Relaxed surfaces of FeNiB2 (P21/m)

Miller indices refer to the conventional cell with roughly a = 5.4 Å, b = 3.0 Å, c = 4.0 Å, beta = 90.3°. A slab's termination, or an adsorbate's site, needn't be the most stable one. Unless it was free, the lattice is the bulk crystal's, which may come from another functional.

A (210) slab (48 B, 24 Fe and 24 Ni atoms), relaxed in r2SCAN:
96
Lattice="7.926 0 0 0.0238 8.0088 0 0 0 24.842" pbc="T T F"
B 1.445 0.371 7.154
B 5.408 0.371 7.154
B 0.48 4.427 7.155
B 4.443 4.427 7.155
Fe 0.46 2.329 7.332
Fe 4.423 2.329 7.332
Ni 1.476 6.314 7.35
Ni 5.439 6.314 7.35
B 2.42 1.744 7.566
B 6.383 1.744 7.566
Ni 2.458 3.959 7.63
Ni 6.421 3.959 7.63
B 3.469 5.815 7.63
B 7.432 5.815 7.63
Fe 3.456 7.947 7.68
Fe 7.419 7.947 7.68
B 1.576 2.637 9.03
B 5.539 2.637 9.03
B 0.441 6.61 9.052
B 4.404 6.61 9.052
Fe 0.51 4.486 9.247
Fe 4.473 4.486 9.247
Ni 1.501 0.509 9.271
Ni 5.464 0.509 9.271
Fe 3.47 2.119 9.593
Fe 7.433 2.119 9.593
Ni 2.477 6.104 9.66
Ni 6.44 6.104 9.66
B 2.46 3.958 9.805
B 6.423 3.958 9.805
B 3.516 7.977 9.773
B 7.479 7.977 9.773
B 0.431 0.812 11.061
B 4.394 0.812 11.061
B 1.518 4.806 11.069
B 5.481 4.806 11.069
Ni 1.505 2.654 11.218
Ni 5.468 2.654 11.218
Fe 0.509 6.675 11.211
Fe 4.472 6.675 11.211
Ni 2.445 0.293 11.627
Ni 6.408 0.293 11.627
Fe 3.461 4.294 11.64
Fe 7.424 4.294 11.64
B 3.497 2.158 11.78
B 7.46 2.158 11.78
B 2.458 6.15 11.796
B 6.421 6.15 11.796
B 1.505 7.002 13.046
B 5.468 7.002 13.046
B 0.442 2.985 13.062
B 4.405 2.985 13.062
Fe 0.478 0.849 13.202
Fe 4.441 0.849 13.202
Ni 1.494 4.85 13.215
Ni 5.457 4.85 13.215
Ni 2.434 2.489 13.624
Ni 6.397 2.489 13.624
Fe 3.454 6.476 13.631
Fe 7.417 6.476 13.631
B 2.421 0.337 13.773
B 6.384 0.337 13.773
B 3.508 4.331 13.781
B 7.471 4.331 13.781
B 1.479 1.185 15.037
B 5.442 1.185 15.037
B 0.447 5.175 15.069
B 4.41 5.175 15.069
Fe 0.469 3.023 15.249
Fe 4.432 3.023 15.249
Ni 1.486 7.048 15.182
Ni 5.449 7.048 15.182
Fe 3.429 0.657 15.595
Fe 7.392 0.657 15.595
Ni 2.438 4.634 15.571
Ni 6.401 4.634 15.571
B 2.363 2.506 15.812
B 6.326 2.506 15.812
B 3.522 6.541 15.79
B 7.485 6.541 15.79
Ni 1.481 1.184 17.212
Ni 5.444 1.184 17.212
Fe 0.507 5.205 17.162
Fe 4.47 5.205 17.162
B 0.494 7.337 17.212
B 4.457 7.337 17.212
B 1.519 3.399 17.276
B 5.482 3.399 17.276
Fe 3.479 2.814 17.51
Fe 7.442 2.814 17.51
Ni 2.487 6.838 17.492
Ni 6.45 6.838 17.492
B 3.459 0.715 17.687
B 7.422 0.715 17.687
B 2.494 4.772 17.688
B 6.457 4.772 17.688

A (101) slab (32 B, 16 Fe and 16 Ni atoms, net moment 0.7 μB), relaxed in r2SCAN:
64
Lattice="2.9627 0 0 0 13.3489 0 0 0 27.2922" pbc="T T F"
Ni 2.222 10.885 7.251
Ni 0.741 8.85 7.567
Fe 0.741 12.885 8.222
Fe 0.741 6.103 8.253
B 2.222 7.67 8.299
B 2.222 0.988 8.447
B 0.741 10.723 8.541
B 0.741 3.982 8.663
B 2.222 4.718 8.652
B 0.741 1.507 8.969
B 2.222 11.602 9.104
B 0.741 7.882 9.338
Fe 2.222 2.808 9.457
Fe 2.222 9.422 9.53
Ni 2.222 0.007 10.297
Ni 2.222 6.72 10.276
Ni 0.741 4.61 10.649
Ni 0.741 11.29 10.611
Fe 0.741 1.876 11.404
Fe 0.741 8.54 11.428
B 2.222 3.397 11.543
B 2.222 10.059 11.599
B 0.741 6.414 11.788
B 0.741 13.099 11.767
B 2.222 0.595 12.286
B 2.222 7.253 12.307
B 0.741 3.648 12.537
B 0.741 10.332 12.544
Fe 2.222 5.151 12.682
Fe 2.222 11.826 12.68
Ni 2.222 2.398 13.453
Ni 2.222 9.047 13.486
Ni 0.741 0.309 13.806
Ni 0.741 6.958 13.839
Fe 0.741 4.205 14.61
Fe 0.741 10.878 14.612
B 2.222 12.373 14.748
B 2.222 5.708 14.755
B 0.741 2.102 14.985
B 0.741 8.761 15.007
B 2.222 2.941 15.504
B 2.222 9.605 15.525
B 0.741 5.958 15.75
B 0.741 12.645 15.693
Fe 2.222 0.816 15.864
Fe 2.222 7.479 15.888
Ni 2.222 4.745 16.643
Ni 2.222 11.415 16.681
Ni 0.741 2.635 17.016
Ni 0.741 9.348 16.995
Fe 0.741 6.548 17.836
Fe 0.741 13.283 17.763
B 2.222 1.474 17.954
B 0.741 11.103 18.188
B 2.222 7.848 18.324
B 0.741 4.637 18.64
B 2.222 5.374 18.629
B 0.741 8.368 18.846
B 2.222 11.981 18.751
B 0.741 1.685 18.993
Fe 2.222 3.253 19.039
Fe 2.222 9.82 19.07
Ni 2.222 0.505 19.725
Ni 0.741 11.82 20.042

A (110) slab (32 B, 16 Fe and 16 Ni atoms), relaxed in r2SCAN:
64
Lattice="6.1489 0 0 -0.0307 7.9259 0 0 0 24.1361" pbc="T T F"
Ni 0.352 1.519 7.334
Ni 0.336 5.482 7.334
B 0.917 3.485 7.485
B 0.901 7.448 7.485
B 4.549 1.455 7.678
B 4.533 5.418 7.678
Fe 5.121 3.461 8.093
Fe 5.106 7.424 8.093
Fe 2.752 0.461 8.35
Fe 2.736 4.424 8.35
B 3.414 2.422 8.527
B 3.399 6.385 8.527
B 0.729 0.473 8.954
B 0.713 4.436 8.954
Ni 1.435 2.467 9.295
Ni 1.42 6.43 9.295
Ni 5.158 1.509 9.743
Ni 5.143 5.472 9.743
B 5.813 3.499 10.049
B 5.798 7.462 10.049
B 3.08 1.522 10.169
B 3.065 5.485 10.169
Fe 3.74 3.456 10.538
Fe 3.725 7.419 10.538
Fe 1.386 0.49 10.953
Fe 1.371 4.453 10.953
B 2.056 2.442 11.333
B 2.041 6.405 11.333
B 5.47 0.432 11.533
B 5.454 4.395 11.533
Ni 6.128 2.439 11.911
Ni 6.113 6.402 11.911
Ni 3.738 1.491 12.225
Ni 3.723 5.454 12.225
B 4.397 3.498 12.603
B 4.382 7.461 12.603
B 1.661 1.487 12.803
B 1.646 5.45 12.803
Fe 2.331 3.44 13.184
Fe 2.316 7.403 13.184
Fe 6.126 0.474 13.599
Fe 6.111 4.437 13.599
B 0.638 2.407 13.967
B 0.622 6.37 13.967
B 4.053 0.431 14.087
B 4.038 4.394 14.087
Ni 4.708 2.42 14.393
Ni 4.693 6.383 14.393
Ni 2.282 1.463 14.842
Ni 2.267 5.426 14.842
B 2.989 3.457 15.182
B 2.974 7.42 15.182
B 0.304 1.508 15.609
B 0.288 5.471 15.609
Fe 0.966 3.468 15.786
Fe 0.951 7.431 15.786
Fe 4.746 0.469 16.043
Fe 4.73 4.432 16.043
B 5.318 2.475 16.458
B 5.303 6.438 16.458
B 2.801 0.445 16.651
B 2.786 4.408 16.651
Ni 3.366 2.411 16.802
Ni 3.351 6.374 16.802

A (102) slab (48 B, 24 Fe and 24 Ni atoms), relaxed in r2SCAN:
96
Lattice="2.9627 0 0 0 22.9308 0 0 0 24.3137" pbc="T T F"
B 0.741 3.464 7.147
B 0.741 14.929 7.147
B 0.741 0.547 7.193
B 0.741 12.012 7.193
B 2.222 4.094 7.352
Fe 0.741 5.602 7.377
B 2.222 15.56 7.352
Fe 0.741 17.068 7.377
Fe 2.222 1.914 7.516
Ni 0.741 8.505 7.484
Fe 2.222 13.38 7.516
Ni 0.741 19.971 7.484
Ni 2.222 10.76 7.625
Ni 2.222 22.226 7.625
B 2.222 7.103 7.854
B 2.222 18.569 7.854
B 0.741 7.03 8.888
B 0.741 18.495 8.888
B 0.741 9.949 8.958
B 0.741 21.414 8.958
Ni 0.741 3.441 9.236
Ni 0.741 14.906 9.236
Fe 0.741 0.65 9.262
Fe 0.741 12.115 9.262
Ni 2.222 5.619 9.474
Fe 2.222 8.466 9.496
Ni 2.222 17.085 9.474
Fe 2.222 19.931 9.496
B 2.222 10.617 9.726
B 2.222 22.082 9.726
B 2.222 2.039 9.837
B 2.222 13.505 9.837
B 0.741 2.027 10.832
B 0.741 4.894 10.82
B 0.741 13.492 10.832
B 0.741 16.36 10.82
Fe 0.741 7.041 11.081
Ni 0.741 9.921 11.102
Fe 0.741 18.506 11.081
Ni 0.741 21.387 11.102
Ni 2.222 0.539 11.375
Fe 2.222 3.438 11.355
Ni 2.222 12.005 11.375
Fe 2.222 14.903 11.355
B 2.222 5.568 11.561
B 2.222 17.034 11.561
B 2.222 8.445 11.668
B 2.222 19.911 11.668
B 0.741 8.434 12.646
B 0.741 19.899 12.646
B 0.741 11.31 12.752
B 0.741 22.776 12.752
Ni 0.741 4.874 12.939
Ni 0.741 16.339 12.939
Fe 0.741 1.975 12.959
Fe 0.741 13.441 12.959
Ni 2.222 6.957 13.212
Fe 2.222 9.838 13.233
Ni 2.222 18.423 13.212
Fe 2.222 21.303 13.233
B 2.222 0.519 13.493
B 2.222 3.386 13.482
B 2.222 11.984 13.493
B 2.222 14.852 13.482
B 0.741 3.374 14.477
B 0.741 14.839 14.477
B 0.741 6.262 14.588
B 0.741 17.727 14.588
Fe 0.741 8.413 14.817
Ni 0.741 11.26 14.84
Fe 0.741 19.878 14.817
Ni 0.741 22.725 14.84
Ni 2.222 1.973 15.078
Fe 2.222 4.764 15.052
Ni 2.222 13.438 15.078
Fe 2.222 16.229 15.052
B 2.222 6.93 15.356
B 2.222 9.849 15.425
B 2.222 18.395 15.356
B 2.222 21.314 15.425
B 0.741 9.775 16.46
B 0.741 21.241 16.46
Ni 0.741 6.118 16.689
Ni 0.741 17.584 16.689
Fe 0.741 3.499 16.798
Ni 2.222 8.374 16.83
Fe 0.741 14.965 16.798
Ni 2.222 19.839 16.83
Fe 2.222 11.276 16.936
Fe 2.222 22.742 16.936
B 0.741 1.319 16.961
B 0.741 12.785 16.961
B 2.222 4.867 17.12
B 2.222 16.332 17.12
B 2.222 1.95 17.167
B 2.222 13.415 17.167
